Relaxed surfaces of CoNiB (Fmmm)

Miller indices refer to the conventional cell with roughly a = 7.0 Å, b = 7.0 Å, c = 4.2 Å. A slab's termination, or an adsorbate's site, needn't be the most stable one. Unless it was free, the lattice is the bulk crystal's, which may come from another functional.

A (311) slab (24 B, 24 Co and 24 Ni atoms), relaxed in r2SCAN:
72
Lattice="7.1832 0 0 3.507 7.3747 0 0 0 24.7169" pbc="T T F"
B 3.582 1.743 7.176
B 8.927 5.43 7.176
Ni 7.049 2.192 7.345
Ni 5.211 5.88 7.345
Co 2.327 3.409 7.416
Co 7.672 7.096 7.416
Co 4.78 3.423 7.513
Co 10.125 7.111 7.513
B 5.243 1.414 7.661
B 3.405 5.102 7.661
Ni 1.868 0.863 7.797
Ni 7.213 4.551 7.797
B 7.368 1.144 9.007
B 5.53 4.831 9.007
Ni 3.664 1.731 9.183
Ni 9.009 5.418 9.183
Co 6.079 2.865 9.429
Co 8.486 2.871 9.433
Co 4.241 6.552 9.429
Co 6.648 6.558 9.433
Ni 5.538 0.352 9.725
Ni 3.699 4.039 9.725
B 1.914 0.873 9.913
B 7.259 4.561 9.913
B 3.788 0.59 10.917
B 9.133 4.277 10.917
Ni 7.354 1.163 11.069
Ni 5.516 4.85 11.069
Co 2.578 2.317 11.377
Co 4.958 2.302 11.391
Co 3.119 5.99 11.391
Co 7.923 6.004 11.377
Ni 7.357 3.449 11.705
Ni 5.519 7.136 11.705
B 5.603 0.33 11.861
B 3.765 4.017 11.861
B 0.25 0.03 12.856
B 5.595 3.717 12.856
Ni 3.84 0.598 13.012
Ni 9.186 4.285 13.012
Co 1.436 1.73 13.339
Co 6.24 1.745 13.326
Co 4.402 5.432 13.326
Co 6.782 5.418 13.339
Ni 3.844 2.884 13.648
Ni 9.189 6.571 13.648
B 7.41 3.457 13.8
B 5.572 7.144 13.8
B 2.101 3.173 14.804
B 7.446 6.861 14.804
Ni 0.315 0.008 14.992
Ni 5.66 3.695 14.992
Co 2.712 1.176 15.284
Co 5.119 1.182 15.288
Co 3.281 4.869 15.288
Co 8.057 4.863 15.284
Ni 7.534 2.316 15.534
Ni 5.696 6.004 15.534
B 3.83 2.903 15.71
B 9.175 6.59 15.71
Ni 2.146 3.183 16.92
Ni 7.491 6.871 16.92
B 5.955 2.632 17.056
B 4.117 6.32 17.056
Co 6.418 0.623 17.204
Co 4.579 4.311 17.204
Co 1.687 0.638 17.301
Co 7.032 4.326 17.301
Ni 4.149 1.855 17.372
Ni 9.494 5.542 17.372
B 7.616 2.304 17.541
B 5.778 5.992 17.541

A (111) slab (16 B, 16 Co and 16 Ni atoms), relaxed in r2SCAN:
48
Lattice="4.0484 0 0 1.8741 7.9481 0 0 0 25.7575" pbc="T T F"
Ni 2.197 2.608 7.108
Ni 5.158 6.583 7.108
B 4.246 3.039 7.382
B 3.159 7.013 7.382
Co 0.253 0.972 7.489
Co 3.215 4.946 7.489
Co 2.268 0.467 8.563
Co 1.181 4.442 8.563
B 1.238 2.327 8.86
B 4.2 6.301 8.86
Ni 3.267 2.84 9.184
Ni 2.18 6.814 9.184
Ni 0.311 0.989 10.215
Ni 3.272 4.963 10.215
B 2.322 1.506 10.486
B 5.283 5.48 10.486
Co 1.296 3.375 10.726
Co 4.257 7.349 10.726
Co 3.345 2.815 11.821
Co 2.258 6.789 11.821
B 3.406 0.696 12.067
B 2.319 4.67 12.067
Ni 1.386 1.219 12.349
Ni 4.347 5.193 12.349
Ni 1.389 3.337 13.409
Ni 4.35 7.311 13.409
B 3.417 3.859 13.691
B 2.33 7.833 13.691
Co 3.478 1.74 13.937
Co 2.391 5.714 13.937
Co 1.478 1.18 15.031
Co 4.44 5.154 15.031
B 4.501 3.049 15.272
B 3.414 7.024 15.272
Ni 2.464 3.566 15.542
Ni 5.425 7.54 15.542
Ni 3.556 1.716 16.573
Ni 2.469 5.69 16.573
B 1.536 2.228 16.897
B 4.497 6.202 16.897
Co 1.594 0.114 17.194
Co 4.555 4.088 17.194
Co 2.521 3.583 18.268
Co 5.482 7.557 18.268
B 2.577 1.517 18.375
B 1.49 5.491 18.375
Ni 0.578 1.947 18.649
Ni 3.539 5.921 18.649

A (131) slab (24 B, 24 Co and 24 Ni atoms), relaxed in r2SCAN:
72
Lattice="4.0484 0 0 1.574 12.8915 0 0 0 24.8776" pbc="T T F"
B 1.938 0.955 7.239
B 2.725 7.401 7.239
Co 3.936 3.996 7.272
Co 4.723 10.442 7.272
Ni 3.97 1.332 7.449
Ni 4.757 7.778 7.449
Ni 1.822 5.591 7.492
Ni 2.609 12.036 7.492
Co 1.929 2.922 7.804
B 3.818 6.03 7.822
Co 2.716 9.368 7.804
B 4.605 12.475 7.822
B 0.972 4.383 9.001
B 1.759 10.829 9.001
Co 2.081 0.967 9.224
Co 2.868 7.413 9.224
Ni 4.031 2.59 9.475
Ni 2.966 4.768 9.455
Ni 4.818 9.036 9.475
Ni 3.753 11.214 9.455
Co 0.853 6.379 9.792
Co 1.64 12.825 9.792
B 2.01 2.942 9.947
B 2.797 9.387 9.947
B 3.125 1.425 10.998
B 3.912 7.871 10.998
Co 0.993 4.41 11.108
Co 1.78 10.856 11.108
Ni 1.083 1.751 11.453
Ni 2.96 6.05 11.459
Ni 1.87 8.197 11.453
Ni 3.747 12.495 11.459
Co 3.046 3.398 11.771
Co 3.833 9.844 11.771
B 0.938 6.378 11.943
B 1.725 12.823 11.943
B 2.024 4.874 12.934
B 2.811 11.32 12.934
Co 3.176 1.408 13.106
Co 3.963 7.854 13.106
Ni 1.091 3.055 13.425
Ni 4.05 5.202 13.418
Ni 1.878 9.501 13.425
Ni 4.837 11.648 13.418
Co 1.181 0.396 13.77
Co 1.968 6.841 13.77
B 3.098 3.381 13.88
B 3.885 9.827 13.88
B 4.213 1.865 14.931
B 5 8.31 14.931
Co 2.109 4.873 15.086
Co 2.896 11.318 15.086
Ni 3.256 0.038 15.423
Ni 2.192 2.216 15.402
Ni 4.043 6.484 15.423
Ni 2.979 8.662 15.402
Co 4.142 3.839 15.654
Co 4.929 10.285 15.654
B 1.202 0.423 15.876
B 1.989 6.869 15.876
Co 0.245 1.884 17.074
B 3.192 5.222 17.055
Co 1.032 8.33 17.074
B 3.979 11.668 17.055
Ni 2.253 3.474 17.429
Ni 1.139 5.661 17.385
Ni 3.04 9.92 17.429
Ni 1.926 12.107 17.385
Co 2.286 0.81 17.606
B 4.285 3.851 17.639
Co 3.073 7.256 17.606
B 5.072 10.297 17.639

A (101) slab (12 B, 12 Co and 12 Ni atoms), relaxed in r2SCAN:
36
Lattice="4.0484 0 0 0 7.0919 0 0 0 24.2041" pbc="T T F"
Co 1.045 0 7.091
Ni 0.02 2.288 7.64
Ni 0.02 4.804 7.64
B 2.078 1.703 7.744
B 2.078 5.389 7.744
Co 3.11 0 8.249
Co 2.063 3.546 8.601
B 3.094 1.79 9.37
B 3.094 5.302 9.37
Ni 1.07 1.185 9.464
Ni 1.07 5.907 9.464
Co 0.077 3.546 9.972
Co 3.165 0 10.626
B 0.147 1.781 11.222
Ni 2.185 2.366 11.194
Ni 2.185 4.726 11.194
B 0.147 5.311 11.222
Co 1.17 0 11.833
Co 0.217 3.546 12.371
Ni 3.25 1.18 13.01
B 1.24 1.766 12.981
B 1.24 5.326 12.981
Ni 3.25 5.912 13.01
Co 2.27 3.546 13.578
Co 1.31 0 14.232
Ni 0.317 2.361 14.74
Ni 0.317 4.731 14.74
B 2.342 1.756 14.834
B 2.342 5.336 14.834
Co 3.373 0 15.602
Co 2.326 3.546 15.956
B 3.358 1.842 16.46
B 3.358 5.25 16.46
Ni 1.367 1.258 16.564
Ni 1.367 5.834 16.564
Co 0.342 3.546 17.113

A (011) slab (24 B, 24 Co and 24 Ni atoms), relaxed in r2SCAN:
72
Lattice="6.9249 0 0 0 8.2402 0 0 0 24.2548" pbc="T T F"
Ni 0 1.924 7.177
Ni 0 6.044 7.177
Co 2.244 3.016 7.649
Co 4.681 3.016 7.649
Co 2.244 7.136 7.649
Co 4.681 7.136 7.649
B 1.649 0.916 7.747
B 5.276 0.916 7.747
B 1.649 5.036 7.747
B 5.276 5.036 7.747
Ni 0 3.969 8.223
Ni 0 8.089 8.223
Ni 3.462 0.967 8.575
Ni 3.462 5.087 8.575
B 1.739 4.027 9.406
B 5.186 4.027 9.406
B 1.739 8.147 9.406
B 5.186 8.147 9.406
Co 1.164 1.97 9.474
Co 5.761 1.97 9.474
Co 1.164 6.09 9.474
Co 5.761 6.09 9.474
Ni 3.462 3.017 9.974
Ni 3.462 7.137 9.974
Ni 0 4.006 10.636
Ni 0 8.126 10.636
Co 2.3 0.913 11.218
Co 4.625 0.913 11.218
B 1.74 2.994 11.232
B 5.185 2.994 11.232
Co 2.3 5.033 11.218
Co 4.625 5.033 11.218
B 1.74 7.114 11.232
B 5.185 7.114 11.232
Ni 0 1.938 11.863
Ni 0 6.058 11.863
Ni 3.462 2.944 12.392
Ni 3.462 7.064 12.392
B 1.723 1.888 13.023
B 5.202 1.888 13.023
Co 1.163 3.97 13.037
Co 5.762 3.97 13.037
B 1.723 6.008 13.023
B 5.202 6.008 13.023
Co 1.163 8.09 13.037
Co 5.762 8.09 13.037
Ni 3.462 0.877 13.619
Ni 3.462 4.997 13.619
Ni 0 1.865 14.281
Ni 0 5.986 14.281
B 1.723 0.855 14.849
B 5.201 0.855 14.849
Co 2.298 2.913 14.781
Co 4.626 2.913 14.781
B 1.723 4.975 14.849
B 5.201 4.975 14.849
Co 2.298 7.033 14.781
Co 4.626 7.033 14.781
Ni 0 3.916 15.68
Ni 0 8.036 15.68
Ni 3.462 0.914 16.031
Ni 3.462 5.034 16.031
B 1.813 3.967 16.508
B 5.112 3.967 16.508
B 1.813 8.087 16.508
B 5.112 8.087 16.508
Co 1.219 1.866 16.606
Co 5.706 1.866 16.606
Co 1.219 5.986 16.606
Co 5.706 5.986 16.606
Ni 3.462 2.959 17.078
Ni 3.462 7.079 17.078
